Relaxed surfaces of AgGaSi2P4 (I-4)

Miller indices refer to the conventional cell with roughly a = 5.5 Å, c = 10.5 Å. A slab's termination, or an adsorbate's site, needn't be the most stable one. Unless it was free, the lattice is the bulk crystal's, which may come from another functional.

A (110) slab (3 Ag, 3 Ga, 12 P and 6 Si atoms), relaxed in r2SCAN with the first 8 atoms held:
24
Lattice="6.5368 0 0 -2.0135 6.219 0 0 0 24.1955" pbc="T T F"
P -0.978 5.376 11.045
Ga 3.268 0 11.156
Si -1.007 3.109 11.156
P 3.382 2.383 11.267
P 0.118 2.429 13.006
Ag 0 0 13.078
Si 2.262 3.109 13.078
P 2.249 5.359 13.15
P 3.399 2.227 6.64
P -0.986 5.634 7.3
Ga 5.147 3.26 7.762
Si 3.018 0.446 7.853
Ag 2.47 2.893 8.954
Si 6.505 0 9.215
P 2.355 5.445 9.17
P 0.036 2.268 9.33
P 3.326 2.248 14.85
Si 1.273 6.207 15.029
Ga -0.982 3.07 15.064
P -0.869 5.455 15.15
Si 6.237 0.344 16.378
Ag 2.019 3.302 16.59
P 2.284 5.703 16.929
P -0.15 2.345 17.13

A (102) slab (6 Ag, 6 Ga, 24 P and 12 Si atoms), relaxed in r2SCAN with the first 16 atoms held:
48
Lattice="5.4376 0 0 0 15.1676 0 0 0 24.0563" pbc="T T F"
P 1.332 3.732 10.99
P 1.489 7.435 11.045
Ag 2.719 1.736 11.072
Si 2.719 5.527 11.072
Si 2.719 9.319 11.072
Ga 2.719 13.111 11.072
P 1.23 14.979 11.083
P 1.387 11.131 11.171
P 4.051 9.367 12.886
P 4.208 13.069 12.94
Ga 0 3.578 12.967
P 3.949 5.446 12.978
Ag 0 7.37 12.967
Si 0 11.162 12.967
Si 0 14.954 12.967
P 4.106 1.597 13.066
P 1.635 11.335 6.667
P 1.027 7.836 7.021
P 1.137 3.62 7.162
P 1.225 14.945 7.34
Ag 2.278 5.788 7.564
Si 2.192 9.492 7.778
Si 2.327 13.066 7.795
Ga 2.353 1.824 7.904
Ag 0.336 11.29 8.887
Si 0.077 3.724 9.089
Ga 0.007 7.439 9.092
P 4.089 13.137 9.147
P 4.266 1.795 9.184
P 4.076 5.496 9.216
P 3.974 9.443 9.201
Si 5.39 15.032 9.2
Ga 2.664 9.296 14.827
P 1.253 11.205 14.821
P 1.401 14.924 14.773
P 1.455 3.508 14.888
Si 2.761 5.339 14.899
P 1.514 7.253 14.9
Si 2.761 1.633 14.953
Ag 3.048 12.964 15.16
Si 5.053 7.368 15.924
Si 4.991 11.235 16.256
Ga 5.013 14.845 16.343
Ag 5.042 3.387 16.474
P 3.998 5.627 16.715
P 4.074 9.244 16.741
P 3.646 1.43 16.957
P 4.296 12.891 17.425

A (103) slab (8 Ag, 8 Ga, 32 P and 16 Si atoms), relaxed in r2SCAN with the first 22 atoms held:
64
Lattice="10.0929 0 0 2.9296 10.4733 0 0 0 26.2297" pbc="T T F"
P 4.12 0.394 11.272
P 5.584 5.63 11.272
Ag 7.003 3.688 11.636
Ag 8.467 8.924 11.636
P 9.278 4.491 11.945
P 10.742 9.728 11.945
Si 10.584 2.686 12.375
Si 12.049 7.922 12.375
P 2.63 3.365 12.72
P 4.094 8.601 12.72
Si 4.073 1.684 13.115
Si 5.538 6.921 13.115
P 6.124 2.493 13.565
P 7.589 7.73 13.565
Ga 7.655 0.682 13.854
Ga 9.119 5.919 13.854
P 9.818 1.623 14.229
P 11.283 6.859 14.229
Ag 2.608 4.917 14.594
Ag 4.073 10.153 14.594
P 3.418 0.484 14.903
P 4.883 5.721 14.903
P 4.814 0.243 7.677
Si 2.611 0.083 7.916
P 5.728 4.906 7.939
P 11.323 9.778 8.145
P 9.957 4.333 8.196
Ag 1.437 2.294 8.506
Ga 7.737 3.803 8.579
Ga 9.173 9.099 8.599
P 4.007 3.63 8.823
Ag 2.68 8.017 8.932
P 5.023 8.579 8.901
Si 6.234 6.662 9.394
Si 4.916 1.613 9.455
P 8.413 7.227 9.738
P 7.056 2.038 9.888
Si 9.944 5.544 10.047
Si 8.509 0.347 10.076
P 0.454 1.282 10.572
P 1.873 6.463 10.581
Ga 3.439 4.701 10.871
Ga 4.868 9.942 10.898
Si 6.152 3.93 15.334
Si 7.696 9.144 15.307
P 8.278 4.62 15.734
P 9.82 9.862 15.746
Si 9.578 2.828 16.101
Si 11.244 8.094 16.121
P 1.623 3.489 16.377
P 3.297 8.728 16.497
Ga 3.374 1.972 16.761
Ga 4.959 7.027 16.859
P 7.011 8.169 17.243
P 5.246 3.309 17.342
Ag 8.688 6.387 17.344
Si 2.243 5.299 17.359
Si 0.598 0.179 17.467
Ag 6.495 0.843 17.736
P 9.023 1.565 17.838
P 10.968 6.908 18
P 4.298 5.161 18.27
Si 7.295 10.094 18.413
P 2.449 0.748 18.612

A (101) slab (3 Ag, 3 Ga, 12 P and 6 Si atoms), relaxed in r2SCAN with the first 8 atoms held:
24
Lattice="5.4376 0 0 -2.7188 5.9446 0 0 0 28.1926" pbc="T T F"
Ag 2.719 3.458 12.036
P 1.23 1.638 12.659
Ga 0 5.808 13.244
P -1.332 3.962 13.969
Si 0 2.214 14.453
P 4.208 0.419 15.028
Si 2.719 4.565 15.662
P 1.332 2.837 16.157
P 1 3.955 7.648
Ag 2.567 5.708 7.647
Ga 2.449 2.664 8.932
P 1.446 0.567 9.163
Si 0.108 4.733 9.541
P -1.127 2.961 10.237
Si 0 1.084 10.859
P 1.324 5.337 11.326
Ag 2.771 1.006 16.971
P -1.502 5.091 17.455
Ga 0.039 3.423 18.106
P 4.34 1.465 18.815
Si 2.816 5.538 19.364
Si 2.391 1.783 19.716
P 1.427 3.826 19.968
P 1.604 0.118 20.854

A (121) slab (5 Ag, 5 Ga, 20 P and 10 Si atoms), relaxed in r2SCAN with the first 14 atoms held:
40
Lattice="6.5368 0 0 0.2482 10.0898 0 0 0 25.8499" pbc="T T F"
Ag 4.523 8.68 10.948
P 5.416 2.827 11.161
Si 3.268 2.198 11.54
P 4.405 6.462 11.94
Si 2.262 5.805 12.133
P 3.239 0.144 12.507
Ga 1.255 9.413 12.725
P 2.274 3.698 12.923
Ag 6.537 2.93 13.318
P 1.141 7.167 13.531
Si 5.53 6.538 13.91
P 6.419 0.712 14.31
Si 4.275 0.056 14.503
P 5.501 4.484 14.877
P 6.422 8.598 7.426
P 5.665 0.711 7.709
P 4.925 5.156 7.977
Si 4.767 7.274 8.158
Ga 3.585 0.581 8.731
P 3.117 8.54 8.704
Ag 2.699 4.544 8.77
Si 1.045 7.999 9.331
P 2.168 2.223 9.527
Si 6.552 1.387 9.748
P 1.16 5.878 10.11
Ga 5.454 5.06 10.31
P 0.237 9.498 10.722
Ga 3.302 3.636 15.088
P 4.501 8.031 15.267
P 3.061 1.387 15.843
Ag 2.156 7.385 15.893
Si 0.887 0.835 16.364
P 2.194 4.982 16.607
Si 6.555 4.421 16.907
Ga 6.087 7.826 17.063
Ag 4.602 1.64 17.606
P 1.318 9.097 17.613
P 0.286 2.406 17.867
P 5.508 5.894 18.267
Si 3.183 6.102 18.274

A (211) slab (5 Ag, 5 Ga, 20 P and 10 Si atoms), relaxed in r2SCAN with the first 15 atoms held:
40
Lattice="6.5368 0 0 -0.2482 10.0898 0 0 0 25.983" pbc="T T F"
P 5.396 2.856 10.929
Si 6.289 8.625 11.347
P 4.145 9.226 11.673
Ga 5.282 5.017 11.94
P 3.049 5.754 12.363
Ag 4.275 1.41 12.532
P 2.001 2.232 12.794
Si 3.02 7.892 13.125
P 0.872 8.605 13.299
Si 2.013 4.284 13.717
P 6.406 4.886 14.043
Ga 1.007 0.677 14.31
P 5.311 1.414 14.733
Ag 6.289 7.159 14.902
P 4.014 7.982 15.163
P 4.926 4.443 7.572
P 3.922 0.968 7.799
Ga 0.312 3.106 7.959
P 3.106 7.483 8.112
Ag 6.238 0.537 8.16
Si 4.7 6.285 8.879
Si 4.135 2.82 8.973
P 2.063 3.569 9.488
Ga 3.182 9.414 9.479
Ag 2.249 6.026 9.99
P 0.887 10.074 10
P 6.335 6.561 10.415
Si 0.993 2.116 10.825
Si 5.313 3.558 15.566
P 3.151 4.275 15.716
Si 4.02 9.973 16.115
P 2.086 0.434 16.432
Ga 3.158 6.486 16.741
Si 0.595 8.629 16.911
Ag 1.661 2.78 16.999
Si 6.35 6.134 17.316
P 6.12 3.933 17.586
P 5.234 9.32 17.993
P 1.545 7.141 18.331
P 4.717 7.185 18.441
